Relaxed structures from a DFT study of an O vacancy holding one H in amorphous In-Ga-Zn oxide (In:Ga:Zn = 1:3:6)

They can include metastable forms and reference structures, such as a clean host or a free molecule. Learned potentials proposed many of the starting structures, and made any amorphous part.

A periodic cell (Ga21HIn7O83Zn42, charge +1), relaxed in r2SCAN:
154
Lattice="12.3828 0 0 0 12.3828 0 0 0 12.3828" pbc="T T T"
Zn 0.267 3.751 0.153
O 0.215 1.822 0.287
O 10.696 3.879 0.257
O 3.775 2.908 0.547
O 2.974 5.49 0.625
O 0.715 7.602 0.564
O 11.724 9.97 0.654
Ga 5.092 1.68 0.816
Ga 1.153 9.4 0.76
Ga 7.742 10.087 0.771
Zn 10.497 8.423 0.868
O 9.913 6.644 1.003
O 2.434 0.002 1.128
O 6.878 2.121 1.081
Ga 5.449 8.732 1.231
Zn 11.099 11.625 1.225
O 9.962 0.707 1.252
Zn 7.459 3.933 1.317
Zn 4.651 6.059 1.349
Zn 8.03 0.539 1.39
Ga 1.156 1.186 1.708
O 7.236 8.35 1.754
O 0.345 4.924 1.932
Zn 2.408 4.173 1.986
Zn 8.241 6.511 2.039
Zn 10.793 4.384 2.134
O 6.223 5.237 2.154
Ga 0.409 6.746 2.175
O 7.838 11.171 2.248
O 1.941 9.731 2.315
O 4.821 10.186 2.414
Zn 3.762 11.787 2.488
O 12.305 0.066 2.564
O 4.772 1.151 2.57
O 8.885 4.455 2.586
O 4.695 7.59 2.58
O 1.796 2.515 2.886
O 11.437 7.774 3.041
Zn 10.609 0.97 3.267
Zn 3.307 8.753 3.344
Zn 1.119 11.153 3.399
Zn 6.511 1.581 3.502
O 1.685 7.139 3.459
Zn 6.399 10.74 3.472
O 8.478 1.569 3.611
O 10.995 2.932 3.609
O 3.592 4.536 3.561
Zn 3.689 2.331 3.734
Zn 6.443 7.755 3.729
Ga 5.453 4.799 3.762
Ga 9.144 3.25 3.987
O 8.349 7.03 3.961
O 2.646 12.083 4.086
Ga 10.126 7.424 4.294
Zn 0.447 3.012 4.355
O 5.729 3.128 4.425
Zn 0.546 8.389 4.442
Zn 2.293 5.673 4.505
O 6.465 12.334 4.627
O 10.175 12.066 4.668
O 0.259 10.217 4.794
O 6.562 9.33 4.869
O 5.998 6.077 4.994
Zn 8.336 12.316 5.076
O 3.221 9.112 5.241
Ga 10.976 10.621 5.346
O 10.338 5.947 5.356
O 10.002 8.974 5.363
O 0.597 1.465 5.535
O 8.467 3.805 5.537
Ga 2.216 0.61 5.575
O 3.77 1.659 5.648
O 1.102 4.465 5.588
In 8.07 5.831 5.821
Zn 8.147 9.309 6.035
Zn 4.953 9.51 5.958
Zn 5.284 0.349 6.07
O 2.916 6.316 6.244
Zn 5.065 3.074 6.266
O 0.299 7.716 6.304
Zn 4.827 6.311 6.512
In 11.899 5.625 6.699
O 8.426 11.183 6.771
In 2.299 8.219 6.88
O 7.861 7.61 7.092
O 5.218 11.094 7.122
O 6.303 1.806 7.157
Zn 12.272 2.081 7.17
Zn 7.978 2.925 7.165
Ga 2.389 4.663 7.176
Zn 11.057 8.533 7.185
O 11.269 10.494 7.209
O 2.206 12.321 7.34
O 4.33 4.462 7.363
O 4.899 8.059 7.395
O 7.458 4.884 7.748
Zn 0.645 11.138 7.719
O 11.39 3.696 7.817
Zn 9.971 12.036 7.917
O 9.242 1.667 8.002
O 10.62 6.828 8.046
O 1.783 2.991 8.097
Zn 6.986 11.073 8.052
O 1.147 5.647 8.187
O 11.944 0.45 8.339
Ga 6.499 7.988 8.323
O 2.094 9.765 8.3
Zn 3.751 11.228 8.356
Ga 2.521 1.401 8.546
Zn 8.873 5.987 8.671
O 4.189 0.896 8.899
Zn 5.746 4.673 8.903
Ga 5.881 1.51 8.954
Ga 10.127 2.824 9.105
O 7.191 9.464 9.177
In 0.403 4.208 9.482
O 6.009 6.709 9.594
O 6.71 12.335 9.614
Zn 11.536 7.266 9.685
O 9.463 11.354 9.702
O 6.303 3.02 9.825
O 9.399 4.381 9.797
O 11.184 9.089 9.868
O 1.76 0.769 10.144
Ga 12.313 0.821 10.126
Zn 2.69 9.297 10.134
O 11.63 2.52 10.225
In 9.059 9.289 10.171
O 4.099 10.756 10.291
O 4.317 4.926 10.391
O 8.816 7.116 10.392
Ga 8.409 0.179 10.546
O 2.785 7.46 10.575
Ga 4.444 6.745 10.66
Zn 7.865 3.418 10.802
O 11.971 5.841 10.787
O 9.091 1.841 10.866
Zn 11.969 10.334 11.012
H 11.703 12.048 11.095
O 1.595 4.226 11.206
Ga 5.816 11.363 11.189
Zn 7.126 6.67 11.353
O 1.555 10.227 11.5
In 2.871 12.068 11.534
In 9.916 5.524 11.598
Zn 1.489 6.357 11.626
Ga 3.38 4.135 11.691
O 4.829 0.359 11.954
O 7.806 4.939 12.04
O 7.575 11.854 12.017
O 5.385 7.179 12.227
O 9.203 9.492 12.247
O 6.07 9.833 12.227
Zn 10.531 1.99 12.289

A periodic cell (Ga21HIn7O83Zn42, charge +1), relaxed in HSE06:
154
Lattice="12.3828 0 0 0 12.3828 0 0 0 12.3828" pbc="T T T"
Zn 0.261 3.744 0.133
O 0.212 1.817 0.285
O 10.693 3.874 0.254
O 3.783 2.918 0.542
O 2.982 5.492 0.614
O 0.713 7.6 0.57
O 11.716 9.97 0.656
Ga 5.079 1.678 0.828
Zn 10.479 8.427 0.837
Ga 1.14 9.395 0.761
Ga 7.727 10.083 0.77
O 9.897 6.653 0.976
O 2.425 0.005 1.122
O 6.861 2.112 1.133
Ga 5.449 8.741 1.237
Zn 11.114 11.633 1.245
O 9.961 0.707 1.261
Zn 7.454 3.933 1.317
Zn 4.658 6.074 1.342
Zn 8.033 0.527 1.365
Ga 1.156 1.191 1.706
O 7.232 8.357 1.755
O 0.353 4.918 1.916
Zn 2.418 4.18 1.986
Zn 8.254 6.505 2.046
Zn 10.804 4.35 2.133
O 6.219 5.234 2.156
Ga 0.41 6.733 2.171
O 7.829 11.169 2.235
O 1.929 9.733 2.308
O 4.814 10.19 2.409
Zn 3.746 11.791 2.496
O 12.308 0.079 2.57
O 4.756 1.146 2.572
O 8.892 4.448 2.582
O 4.694 7.6 2.572
O 1.798 2.515 2.882
O 11.429 7.727 3.051
Zn 10.594 0.975 3.277
Zn 3.304 8.765 3.337
Zn 1.113 11.153 3.406
Zn 6.514 1.588 3.496
O 1.681 7.132 3.45
Zn 6.397 10.742 3.465
O 8.489 1.581 3.644
O 10.996 2.94 3.623
O 3.591 4.552 3.56
Zn 3.694 2.336 3.735
Zn 6.444 7.755 3.725
Ga 5.449 4.803 3.76
Ga 9.146 3.262 3.995
O 8.35 7.018 3.964
O 2.637 12.073 4.103
Ga 10.122 7.407 4.306
Zn 0.458 3.01 4.359
O 5.712 3.132 4.416
Zn 0.52 8.372 4.421
Zn 2.299 5.687 4.519
O 6.468 12.338 4.616
O 10.173 12.048 4.659
O 0.241 10.198 4.775
O 6.561 9.331 4.861
O 5.995 6.072 4.993
Zn 8.338 12.327 5.082
O 3.236 9.102 5.242
Ga 10.973 10.613 5.341
O 10.333 5.949 5.383
O 10.004 8.965 5.357
O 0.612 1.477 5.548
O 8.455 3.823 5.532
Ga 2.222 0.615 5.582
O 3.772 1.652 5.645
O 1.105 4.474 5.598
In 8.059 5.835 5.824
Zn 8.146 9.307 6.021
Zn 4.964 9.504 5.973
Zn 5.298 0.348 6.065
Zn 5.056 3.068 6.263
O 2.907 6.332 6.263
O 0.3 7.706 6.291
Zn 4.817 6.321 6.506
In 11.901 5.623 6.703
O 8.425 11.181 6.769
In 2.28 8.236 6.852
O 7.872 7.605 7.082
O 5.223 11.098 7.127
O 6.304 1.813 7.157
Zn 12.293 2.082 7.189
Zn 7.981 2.936 7.164
Ga 2.383 4.67 7.18
Zn 11.057 8.521 7.157
O 11.277 10.491 7.199
O 2.208 12.329 7.347
O 4.318 4.465 7.352
O 4.932 8.055 7.395
O 7.464 4.896 7.748
Zn 0.648 11.141 7.721
O 11.405 3.703 7.821
Zn 9.974 12.026 7.921
O 9.255 1.685 8.001
O 10.633 6.827 8.043
O 1.786 2.99 8.109
Zn 6.99 11.065 8.062
O 1.14 5.641 8.188
Ga 6.52 7.973 8.322
O 2.093 9.753 8.287
O 11.952 0.448 8.353
Zn 3.758 11.244 8.361
Ga 2.519 1.402 8.558
Zn 8.887 5.983 8.673
O 4.189 0.91 8.896
Ga 5.881 1.51 8.949
Zn 5.737 4.671 8.899
Ga 10.147 2.832 9.095
O 7.215 9.447 9.168
In 0.406 4.218 9.484
O 6.013 6.706 9.595
O 6.704 12.339 9.616
Zn 11.521 7.262 9.688
O 9.449 11.35 9.699
O 6.311 3.019 9.81
O 9.412 4.376 9.798
O 11.17 9.084 9.895
Ga 12.323 0.832 10.133
Zn 2.685 9.3 10.127
O 1.765 0.761 10.153
O 11.643 2.527 10.216
In 9.059 9.286 10.174
O 4.089 10.769 10.298
O 4.322 4.93 10.399
O 8.829 7.11 10.392
Ga 8.403 0.176 10.54
O 2.802 7.466 10.579
Ga 4.453 6.745 10.665
Zn 7.877 3.413 10.779
O 11.968 5.836 10.79
O 9.092 1.828 10.869
Zn 11.969 10.333 11.02
H 11.69 12.063 11.1
O 1.599 4.226 11.199
Ga 5.806 11.377 11.2
Zn 7.133 6.653 11.344
O 1.551 10.223 11.506
In 2.867 12.063 11.542
In 9.917 5.512 11.599
Zn 1.503 6.363 11.631
Ga 3.378 4.139 11.69
O 4.816 0.365 11.96
O 7.813 4.922 12.033
O 7.565 11.859 12.006
O 5.396 7.186 12.222
O 9.181 9.498 12.237
O 6.057 9.846 12.232
Zn 10.525 1.984 12.293

A periodic cell (Ga21HIn7O83Zn42, net moment 1 μB), relaxed in r2SCAN:
154
Lattice="12.3828 0 0 0 12.3828 0 0 0 12.3828" pbc="T T T"
Zn 0.266 3.781 0.157
O 10.683 3.876 0.26
Zn 10.665 8.478 0.271
O 0.215 1.869 0.369
O 3.75 2.951 0.619
O 2.929 5.527 0.639
O 0.651 7.65 0.579
O 11.783 10.118 0.551
Ga 1.155 9.445 0.793
Ga 7.7 10.182 0.802
Ga 5.086 1.73 0.853
O 10.023 6.781 0.873
O 6.867 2.198 1.104
Zn 11.13 11.738 1.136
O 2.43 0.027 1.165
Ga 5.423 8.768 1.24
O 9.951 0.776 1.279
Zn 4.618 6.078 1.349
Zn 8.021 0.623 1.408
Zn 7.473 4.033 1.378
Ga 1.157 1.203 1.762
O 7.216 8.427 1.78
O 0.34 4.93 1.938
Zn 2.401 4.188 2.017
Zn 8.458 6.859 1.958
Zn 10.817 4.313 2.145
O 6.094 5.162 2.156
Ga 0.374 6.759 2.182
O 7.778 11.26 2.277
O 1.874 9.726 2.393
O 4.787 10.199 2.449
Zn 3.738 11.805 2.52
O 12.288 0.082 2.594
O 4.767 1.162 2.599
O 8.93 4.495 2.608
O 4.692 7.609 2.577
O 1.794 2.526 2.936
O 11.475 7.697 3.174
Zn 10.597 0.962 3.294
Zn 3.284 8.745 3.349
O 1.71 7.139 3.432
Zn 1.081 11.173 3.448
Zn 6.497 1.595 3.539
Zn 6.367 10.762 3.502
O 8.464 1.582 3.634
O 3.542 4.525 3.623
O 10.989 2.926 3.652
Zn 6.429 7.74 3.725
Zn 3.662 2.318 3.782
Ga 5.4 4.779 3.783
O 8.355 7.051 3.919
Ga 9.135 3.268 3.993
O 2.626 12.09 4.129
Ga 10.118 7.423 4.344
Zn 0.445 3.015 4.381
Zn 0.561 8.396 4.439
O 5.686 3.119 4.474
Zn 2.241 5.685 4.521
O 10.179 12.097 4.744
O 6.453 12.347 4.667
O 6.554 9.326 4.87
O 0.25 10.219 4.851
O 5.986 6.075 4.988
Zn 8.326 12.336 5.102
O 3.216 9.092 5.245
O 9.981 8.995 5.379
Ga 10.977 10.641 5.408
O 0.581 1.471 5.55
O 8.425 3.809 5.534
O 10.267 5.976 5.458
Ga 2.181 0.591 5.634
O 1.064 4.478 5.611
O 3.734 1.647 5.698
In 8.039 5.833 5.816
Zn 8.127 9.328 6.048
Zn 4.942 9.505 5.96
Zn 5.258 0.359 6.099
Zn 5.023 3.067 6.31
O 2.91 6.296 6.254
O 0.305 7.685 6.3
Zn 4.822 6.291 6.519
In 11.881 5.615 6.733
O 8.414 11.196 6.796
In 2.308 8.197 6.889
O 7.858 7.612 7.088
Zn 11.046 8.498 7.117
O 5.199 11.09 7.124
O 6.284 1.814 7.176
Zn 12.228 2.107 7.164
Zn 7.947 2.951 7.181
Ga 2.369 4.667 7.2
O 11.25 10.442 7.278
O 4.316 4.47 7.402
O 4.908 8.042 7.377
O 2.141 12.312 7.401
O 11.359 3.723 7.827
O 7.428 4.905 7.751
Zn 0.605 11.112 7.889
Zn 9.953 12.081 7.925
O 9.179 1.696 8.026
O 1.772 3.002 8.091
O 10.619 6.872 8.084
Zn 6.956 11.085 8.059
O 1.13 5.647 8.218
O 11.822 0.551 8.294
Ga 6.492 7.98 8.321
O 2.199 9.709 8.303
Zn 3.724 11.222 8.354
Ga 2.479 1.407 8.591
Zn 8.845 5.993 8.681
O 4.17 0.917 8.875
Zn 5.732 4.678 8.931
Ga 5.864 1.52 8.973
Ga 10.113 2.813 9.129
O 7.172 9.467 9.162
In 0.4 4.173 9.501
O 5.976 6.715 9.596
H 0.345 11.091 9.599
O 6.71 12.347 9.619
Zn 11.547 7.25 9.688
O 9.483 11.343 9.718
O 6.296 3.027 9.842
O 9.372 4.384 9.798
Ga 12.227 0.71 10.141
O 1.716 0.873 10.202
O 11.62 2.506 10.233
Zn 2.732 9.313 10.168
In 9.009 9.292 10.195
O 4.118 10.815 10.289
O 8.754 7.116 10.376
O 4.341 4.926 10.453
O 11.11 8.863 10.531
Ga 8.413 0.175 10.556
O 2.768 7.454 10.581
Ga 4.425 6.75 10.68
Zn 7.845 3.412 10.85
O 11.978 5.807 10.802
O 9.074 1.848 10.868
Zn 12.075 10.488 10.922
O 1.602 4.216 11.211
Ga 5.779 11.426 11.205
Zn 7.099 6.664 11.356
In 2.841 12.112 11.55
In 9.911 5.507 11.585
Zn 1.458 6.384 11.649
O 1.731 10.213 11.602
Ga 3.363 4.15 11.732
O 4.8 0.441 11.955
O 7.538 11.924 12.036
O 7.806 4.96 12.054
Zn 10.58 1.977 12.236
O 5.377 7.214 12.236
O 9.095 9.56 12.244
O 6.022 9.907 12.268

A periodic cell (Ga21HIn7O83Zn42, net moment 1 μB), relaxed in HSE06:
154
Lattice="12.3828 0 0 0 12.3828 0 0 0 12.3828" pbc="T T T"
Zn 0.258 3.775 0.142
O 10.681 3.875 0.261
Zn 10.649 8.49 0.253
O 0.21 1.863 0.369
O 3.753 2.957 0.615
O 2.939 5.526 0.63
O 0.664 7.644 0.588
O 11.784 10.113 0.553
O 10.006 6.793 0.845
Ga 1.15 9.438 0.794
Ga 7.688 10.186 0.793
Ga 5.071 1.725 0.867
Zn 11.152 11.742 1.148
O 2.419 0.028 1.157
O 6.847 2.184 1.162
Ga 5.424 8.781 1.243
O 9.952 0.768 1.282
Zn 4.628 6.094 1.34
Zn 8.026 0.614 1.391
Zn 7.469 4.034 1.38
Ga 1.156 1.207 1.76
O 7.212 8.442 1.78
O 0.347 4.922 1.927
Zn 2.415 4.189 2.017
Zn 8.471 6.898 1.956
Zn 10.823 4.287 2.148
O 6.08 5.151 2.155
Ga 0.379 6.744 2.179
O 7.774 11.257 2.263
O 1.875 9.729 2.383
O 4.784 10.205 2.442
Zn 3.718 11.804 2.527
O 12.293 0.091 2.598
O 4.747 1.153 2.602
O 8.935 4.472 2.607
O 4.693 7.62 2.568
O 1.795 2.524 2.934
O 11.462 7.648 3.174
Zn 10.587 0.962 3.3
Zn 3.282 8.752 3.345
O 1.703 7.133 3.43
Zn 6.496 1.6 3.53
Zn 6.368 10.762 3.493
Zn 1.076 11.169 3.451
O 3.537 4.537 3.626
O 8.471 1.584 3.665
O 10.99 2.927 3.666
Zn 6.427 7.737 3.726
Zn 3.663 2.316 3.785
Ga 5.393 4.777 3.78
O 8.359 7.042 3.916
Ga 9.135 3.269 4
O 2.614 12.079 4.147
Zn 0.453 3.015 4.384
Ga 10.114 7.405 4.357
Zn 0.535 8.377 4.425
O 5.668 3.119 4.466
Zn 2.245 5.695 4.537
O 10.177 12.081 4.738
O 6.453 12.349 4.655
O 0.225 10.197 4.823
O 6.553 9.326 4.862
O 5.985 6.067 4.985
Zn 8.326 12.348 5.106
O 3.229 9.082 5.247
O 9.983 8.986 5.375
Ga 10.972 10.633 5.405
O 8.416 3.823 5.529
O 10.262 5.978 5.485
Ga 2.183 0.595 5.642
O 0.595 1.484 5.563
O 1.062 4.487 5.623
O 3.735 1.638 5.697
In 8.031 5.834 5.817
Zn 8.127 9.325 6.036
Zn 4.951 9.5 5.974
Zn 5.271 0.357 6.094
Zn 5.014 3.059 6.308
O 2.9 6.31 6.274
O 0.309 7.679 6.295
Zn 4.813 6.297 6.511
In 11.882 5.616 6.742
O 8.411 11.194 6.792
In 2.295 8.213 6.869
O 7.861 7.607 7.075
Zn 11.051 8.495 7.101
O 5.202 11.093 7.129
O 6.286 1.819 7.174
Zn 12.244 2.113 7.18
Zn 7.951 2.961 7.179
Ga 2.362 4.674 7.206
O 11.26 10.444 7.267
O 4.305 4.472 7.39
O 4.933 8.038 7.376
O 2.139 12.323 7.412
O 7.435 4.915 7.749
O 11.37 3.733 7.834
Zn 0.603 11.121 7.902
Zn 9.954 12.078 7.931
O 9.19 1.713 8.026
O 1.777 3.007 8.105
O 10.631 6.876 8.085
Zn 6.959 11.078 8.067
O 1.123 5.643 8.221
O 11.822 0.56 8.308
Ga 6.508 7.964 8.317
O 2.2 9.699 8.295
Zn 3.726 11.234 8.356
Ga 2.483 1.414 8.602
Zn 8.86 5.99 8.682
O 4.172 0.93 8.868
Zn 5.723 4.676 8.924
Ga 5.866 1.519 8.966
Ga 10.13 2.82 9.124
O 7.189 9.449 9.15
In 0.404 4.184 9.504
O 5.978 6.71 9.593
H 0.376 11.141 9.63
O 6.704 12.351 9.621
Zn 11.529 7.239 9.703
O 9.461 11.337 9.712
O 6.302 3.026 9.826
O 9.384 4.381 9.801
Ga 12.243 0.735 10.142
O 1.729 0.876 10.212
O 11.631 2.521 10.23
Zn 2.733 9.314 10.163
In 9.001 9.29 10.196
O 4.11 10.83 10.295
O 8.762 7.113 10.372
O 4.346 4.926 10.462
O 11.093 8.866 10.518
Ga 8.408 0.173 10.552
O 2.786 7.457 10.583
Ga 4.434 6.746 10.684
Zn 7.856 3.41 10.823
O 11.975 5.799 10.81
O 9.076 1.837 10.869
Zn 12.087 10.461 10.919
O 1.605 4.218 11.207
Ga 5.769 11.44 11.213
Zn 7.104 6.645 11.342
In 9.909 5.495 11.591
O 1.732 10.205 11.607
In 2.835 12.105 11.555
Ga 3.361 4.151 11.73
Zn 1.476 6.386 11.655
O 4.786 0.444 11.963
O 7.812 4.944 12.048
O 7.528 11.93 12.027
Zn 10.57 1.976 12.245
O 5.388 7.222 12.229
O 9.076 9.566 12.231
O 6.012 9.918 12.267

A periodic cell (Ga21HIn7O83Zn42, charge -1), relaxed in r2SCAN:
154
Lattice="12.3828 0 0 0 12.3828 0 0 0 12.3828" pbc="T T T"
Zn 0.276 3.846 0.193
O 10.69 3.951 0.274
Zn 10.651 8.569 0.286
O 0.243 1.947 0.394
O 3.715 2.951 0.639
O 0.691 7.627 0.588
O 2.937 5.528 0.673
O 11.77 10.086 0.701
O 10.025 6.842 0.849
Ga 1.123 9.444 0.781
Ga 7.677 10.264 0.805
Zn 11.328 11.919 0.757
Ga 5.083 1.754 0.858
O 6.862 2.236 1.063
O 2.465 0.069 1.167
O 9.966 0.798 1.198
Zn 4.631 6.092 1.349
Ga 5.418 8.798 1.26
Zn 8.041 0.683 1.422
Zn 7.497 4.065 1.389
Ga 1.196 1.247 1.764
O 7.201 8.501 1.836
Zn 8.501 7.048 1.925
Zn 2.427 4.179 2.044
O 0.346 4.927 1.978
O 6.057 5.113 2.15
Zn 10.824 4.311 2.181
Ga 0.397 6.759 2.187
O 1.933 9.734 2.347
O 7.747 11.321 2.286
O 12.306 0.085 2.474
O 4.789 10.207 2.479
Zn 3.725 11.796 2.532
O 4.764 1.165 2.6
O 8.944 4.442 2.631
O 4.706 7.611 2.58
O 1.797 2.534 2.982
Zn 10.61 0.887 3.166
O 11.491 7.645 3.202
Zn 3.282 8.737 3.346
O 1.728 7.138 3.445
Zn 1.047 11.161 3.351
Zn 6.372 10.749 3.519
O 8.428 1.548 3.576
Zn 6.471 1.576 3.553
O 10.992 2.861 3.636
O 3.537 4.511 3.661
Zn 6.431 7.721 3.741
Zn 3.643 2.278 3.812
Ga 5.391 4.744 3.784
O 8.373 7.032 3.894
Ga 9.144 3.198 3.986
O 2.568 12.101 4.107
Zn 0.416 2.979 4.417
Ga 10.128 7.393 4.362
O 5.667 3.093 4.5
Zn 2.216 5.665 4.53
Zn 0.575 8.389 4.452
O 10.161 12.084 4.653
O 6.432 12.338 4.681
O 0.231 10.215 4.77
O 6.578 9.309 4.877
O 6.009 6.041 4.974
Zn 8.32 12.309 5.052
O 3.239 9.07 5.237
Ga 10.968 10.645 5.34
O 9.993 8.979 5.366
O 8.438 3.759 5.526
O 10.269 5.956 5.49
O 0.554 1.449 5.602
O 1.041 4.463 5.626
Ga 2.143 0.541 5.652
O 3.708 1.601 5.719
In 8.053 5.79 5.795
Zn 4.958 9.487 5.966
Zn 5.251 0.339 6.125
Zn 8.149 9.312 6.056
Zn 4.996 3.028 6.328
O 2.921 6.25 6.252
O 0.332 7.699 6.317
Zn 4.837 6.226 6.504
In 11.891 5.634 6.771
O 8.401 11.196 6.762
In 2.361 8.161 6.893
O 7.909 7.574 7.087
Zn 11.083 8.554 7.116
O 5.224 11.067 7.126
O 6.281 1.803 7.186
Zn 12.228 2.089 7.233
Zn 7.941 2.937 7.185
Ga 2.361 4.634 7.21
O 11.202 10.511 7.204
O 4.975 7.976 7.316
O 4.31 4.435 7.423
O 2.088 12.269 7.421
O 7.43 4.892 7.737
O 11.357 3.726 7.863
Zn 9.928 12.101 7.908
O 9.195 1.699 8.015
Zn 0.47 11.247 8.004
O 1.759 2.982 8.112
O 10.654 6.927 8.1
Zn 6.975 11.083 8.063
O 1.148 5.631 8.231
Ga 6.52 7.944 8.297
O 2.504 9.595 8.307
O 11.802 0.569 8.417
Zn 3.743 11.17 8.357
Ga 2.438 1.365 8.606
Zn 8.867 6.008 8.652
O 4.148 0.896 8.825
Zn 5.731 4.679 8.934
Ga 5.831 1.515 8.978
O 7.163 9.444 9.137
Ga 10.102 2.805 9.159
H 0.486 10.38 9.369
In 0.38 4.178 9.524
O 5.98 6.703 9.594
O 6.69 12.354 9.616
Zn 11.522 7.347 9.736
O 9.39 11.345 9.664
O 6.278 3.025 9.837
O 9.36 4.399 9.793
O 1.697 0.87 10.226
Zn 2.722 9.315 10.198
In 8.985 9.31 10.198
Ga 12.18 0.695 10.338
O 11.598 2.521 10.295
O 4.13 10.839 10.328
O 8.755 7.125 10.351
Ga 8.393 0.197 10.548
O 4.36 4.927 10.49
O 2.786 7.452 10.627
O 11.073 8.945 10.591
Ga 4.44 6.755 10.697
O 9.046 1.877 10.837
Zn 7.816 3.442 10.849
O 11.96 5.846 10.778
Zn 12.075 10.64 10.833
O 1.597 4.273 11.221
Ga 5.76 11.459 11.213
Zn 7.11 6.682 11.347
In 9.906 5.551 11.574
Zn 1.457 6.393 11.638
O 1.714 10.236 11.606
In 2.839 12.117 11.555
Ga 3.355 4.166 11.758
O 4.798 0.5 11.931
O 7.526 11.959 12.036
O 7.81 4.982 12.054
Zn 10.543 2.08 12.23
O 5.405 7.236 12.244
O 9.004 9.531 12.243
O 5.995 9.953 12.3

A periodic cell (Ga21HIn7O83Zn42, charge -1), relaxed in HSE06:
154
Lattice="12.3828 0 0 0 12.3828 0 0 0 12.3828" pbc="T T T"
Zn 0.266 3.839 0.177
O 10.685 3.951 0.274
Zn 10.639 8.583 0.263
O 0.236 1.942 0.4
O 3.717 2.957 0.638
O 0.699 7.625 0.598
O 2.946 5.528 0.663
O 11.775 10.09 0.68
O 10.009 6.858 0.823
Ga 1.121 9.441 0.779
Ga 7.669 10.264 0.797
Zn 11.338 11.924 0.781
Ga 5.066 1.748 0.872
O 6.841 2.22 1.124
O 2.452 0.07 1.158
O 9.966 0.798 1.204
Zn 4.64 6.107 1.34
Ga 5.423 8.808 1.262
Zn 8.045 0.672 1.414
Zn 7.488 4.062 1.388
Ga 1.195 1.25 1.765
O 7.202 8.508 1.832
Zn 8.514 7.066 1.931
Zn 2.437 4.182 2.044
O 0.353 4.923 1.964
O 6.045 5.105 2.149
Zn 10.83 4.287 2.181
Ga 0.4 6.749 2.186
O 1.928 9.739 2.34
O 7.747 11.314 2.275
O 12.308 0.094 2.483
O 4.785 10.213 2.469
Zn 3.704 11.795 2.537
O 4.743 1.156 2.603
O 8.947 4.427 2.625
O 4.707 7.622 2.569
O 1.798 2.532 2.982
Zn 10.603 0.891 3.177
O 11.476 7.6 3.205
Zn 3.279 8.744 3.34
O 1.719 7.135 3.445
Zn 1.04 11.157 3.359
Zn 6.467 1.583 3.543
Zn 6.37 10.75 3.508
O 8.433 1.552 3.602
O 10.991 2.867 3.65
O 3.531 4.529 3.66
Zn 6.432 7.72 3.739
Zn 3.644 2.278 3.815
Ga 5.384 4.745 3.781
O 8.378 7.024 3.896
Ga 9.142 3.203 3.989
O 2.555 12.091 4.124
Zn 0.424 2.981 4.421
Ga 10.124 7.377 4.378
Zn 0.547 8.371 4.442
O 5.645 3.094 4.49
Zn 2.221 5.677 4.547
O 10.155 12.071 4.649
O 0.203 10.195 4.748
O 6.429 12.34 4.667
O 6.576 9.309 4.867
O 6.009 6.034 4.97
Zn 8.316 12.321 5.056
O 3.253 9.059 5.235
Ga 10.957 10.638 5.336
O 9.994 8.97 5.365
O 8.427 3.774 5.517
O 10.266 5.957 5.517
O 0.565 1.464 5.615
O 1.04 4.474 5.64
Ga 2.144 0.547 5.659
O 3.708 1.593 5.717
In 8.045 5.791 5.8
Zn 8.147 9.309 6.044
Zn 4.968 9.481 5.979
Zn 5.262 0.336 6.119
Zn 4.987 3.019 6.326
O 2.912 6.264 6.273
O 0.338 7.698 6.317
Zn 4.828 6.233 6.494
In 11.893 5.637 6.781
O 8.393 11.195 6.758
In 2.353 8.177 6.872
O 7.915 7.569 7.077
Zn 11.09 8.555 7.105
O 5.227 11.071 7.129
O 6.283 1.808 7.184
Zn 12.244 2.098 7.249
Zn 7.946 2.946 7.182
Ga 2.354 4.641 7.218
O 11.201 10.518 7.193
O 5.003 7.97 7.312
O 4.301 4.438 7.41
O 2.085 12.279 7.426
O 7.44 4.902 7.737
O 11.369 3.737 7.873
Zn 9.92 12.101 7.913
O 9.208 1.717 8.013
Zn 0.453 11.273 8.007
O 1.764 2.984 8.124
O 10.669 6.933 8.101
Zn 6.976 11.075 8.074
O 1.14 5.626 8.237
Ga 6.536 7.928 8.295
O 2.531 9.575 8.301
O 11.8 0.581 8.431
Zn 3.743 11.171 8.357
Ga 2.441 1.367 8.615
Zn 8.884 6.006 8.654
O 4.15 0.908 8.817
Zn 5.72 4.675 8.927
Ga 5.832 1.514 8.971
O 7.182 9.425 9.126
Ga 10.12 2.809 9.158
H 0.526 10.376 9.364
In 0.382 4.188 9.529
O 5.981 6.696 9.59
O 6.684 12.358 9.621
Zn 11.514 7.335 9.748
O 9.368 11.342 9.659
O 6.284 3.024 9.82
O 9.375 4.396 9.796
O 1.707 0.865 10.231
Zn 2.731 9.312 10.195
In 8.981 9.309 10.197
Ga 12.19 0.709 10.347
O 11.609 2.531 10.294
O 8.764 7.122 10.349
O 4.126 10.854 10.333
Ga 8.387 0.195 10.548
O 4.365 4.924 10.499
O 2.804 7.45 10.631
O 11.058 8.949 10.57
Ga 4.45 6.748 10.701
O 9.048 1.869 10.835
Zn 7.829 3.444 10.818
O 11.958 5.839 10.788
Zn 12.085 10.625 10.831
O 1.599 4.271 11.218
Ga 5.75 11.471 11.222
Zn 7.116 6.664 11.335
In 9.905 5.544 11.58
O 1.724 10.228 11.609
In 2.833 12.109 11.558
Zn 1.478 6.396 11.651
Ga 3.353 4.165 11.756
O 4.784 0.5 11.943
O 7.816 4.967 12.048
O 7.516 11.965 12.031
Zn 10.532 2.08 12.234
O 5.416 7.24 12.236
O 8.992 9.543 12.229
O 5.99 9.96 12.299
